Relaxed point defects in FeSi2 (P4/mmm)

Each is one defect in a periodic cell, named by the atoms that it adds and removes. Nearby atoms may have rearranged, and its site needn't be the most stable one. Unless it was free, the lattice is the bulk crystal's, which may come from another functional.

Pd in place of one Fe atom (Fe17PdSi36, net moment 5.2 μB), relaxed in r2SCAN:
54
Lattice="0 8.0512 -5.1016 8.0512 0 -5.1016 0 -8.0512 -5.1016" pbc="T T T"
Si 6.713 -4.012 -11.579
Si 4.04 -1.338 -11.579
Si 6.714 -1.337 -11.584
Si 4.04 1.338 -11.579
Si 6.714 1.337 -11.584
Si 6.713 4.012 -11.579
Fe 5.39 -2.661 -10.203
Fe 2.688 0 -10.203
Fe 5.403 0 -10.203
Fe 5.39 2.661 -10.203
Si 6.616 -6.616 -8.794
Si 4.026 -4.026 -8.817
Si 6.713 -4.012 -8.828
Si 1.435 -1.435 -8.794
Si 4.04 -1.338 -8.828
Si 6.714 -1.337 -8.822
Si 4.04 1.338 -8.828
Si 6.714 1.337 -8.822
Si 1.435 1.435 -8.794
Si 4.026 4.026 -8.817
Si 6.713 4.012 -8.828
Si 6.616 6.616 -8.794
Si 1.435 -6.616 -6.511
Si 1.338 -4.012 -6.477
Si 4.026 -4.026 -6.488
Si 6.616 -1.435 -6.511
Si 1.337 -1.337 -6.483
Si 4.012 -1.338 -6.477
Si 1.337 1.337 -6.483
Si 4.012 1.338 -6.477
Si 6.616 1.435 -6.511
Si 1.338 4.012 -6.477
Si 4.026 4.026 -6.488
Si 1.435 6.616 -6.511
Fe 0 -5.363 -5.102
Fe 2.738 -5.313 -5.102
Fe 2.661 -2.661 -5.102
Fe 5.313 -2.738 -5.102
Fe 0 -2.648 -5.102
Fe 0 0 -5.102
Fe 2.648 0 -5.102
Fe 5.363 0 -5.102
Fe 0 2.648 -5.102
Fe 2.661 2.661 -5.102
Fe 5.313 2.738 -5.102
Fe 2.738 5.313 -5.102
Fe 0 5.363 -5.102
Si 1.338 -4.012 -3.726
Si 1.337 -1.337 -3.721
Si 4.012 -1.338 -3.726
Si 1.337 1.337 -3.721
Si 4.012 1.338 -3.726
Si 1.338 4.012 -3.726
Pd 0 0 0

Pd in place of one Si atom (Fe18PdSi35), relaxed in r2SCAN:
54
Lattice="0 8.0512 -5.1016 8.0512 0 -5.1016 0 -8.0512 -5.1016" pbc="T T T"
Si 6.694 -4.011 -11.598
Si 4.041 -1.357 -11.598
Si 6.724 -1.327 -11.583
Si 4.048 1.342 -11.596
Si 6.71 1.342 -11.579
Si 6.724 4.011 -11.583
Fe 8.004 -5.32 -10.331
Fe 2.731 -0.047 -10.331
Fe 5.36 -5.365 -10.189
Fe 2.686 -2.691 -10.189
Fe 5.367 -2.684 -10.206
Fe 8.049 -2.676 -10.189
Fe 5.375 -0.002 -10.189
Fe 8.044 -0.007 -10.167
Fe 5.375 2.686 -10.189
Fe 8.044 2.691 -10.167
Fe 8.049 5.36 -10.189
Si 6.814 -6.709 -8.83
Si 4.038 -4.013 -8.818
Si 6.721 -4.038 -8.829
Si 6.697 -1.354 -8.818
Si 4.014 -1.33 -8.829
Si 1.342 -1.237 -8.83
Si 3.921 1.342 -8.83
Si 6.68 1.342 -8.817
Si 4.014 4.014 -8.829
Si 6.697 4.038 -8.818
Si 6.721 6.721 -8.829
Pd 1.342 1.342 -8.617
Si 1.342 -6.709 -6.464
Si 1.342 -4.003 -6.494
Si 4.041 -4.011 -6.496
Si 6.694 -1.357 -6.496
Si 1.342 -1.341 -6.477
Si 4.011 -1.327 -6.482
Si 4.025 1.342 -6.477
Si 6.687 1.342 -6.494
Si 1.342 4.025 -6.477
Si 4.011 4.011 -6.482
Si 1.342 6.687 -6.494
Si 1.342 1.342 -6.383
Fe 2.731 -5.32 -5.229
Fe 8.004 -0.047 -5.229
Fe 2.686 -2.676 -5.087
Fe 5.367 -2.684 -5.105
Fe 2.691 -0.007 -5.065
Fe 5.36 -0.002 -5.087
Fe 2.691 2.691 -5.065
Si 1.342 -4.131 -3.728
Si 1.342 -1.371 -3.715
Si 4.038 -1.354 -3.717
Si 1.342 1.342 -3.693
Si 4.055 1.342 -3.715
Si 1.342 4.055 -3.715
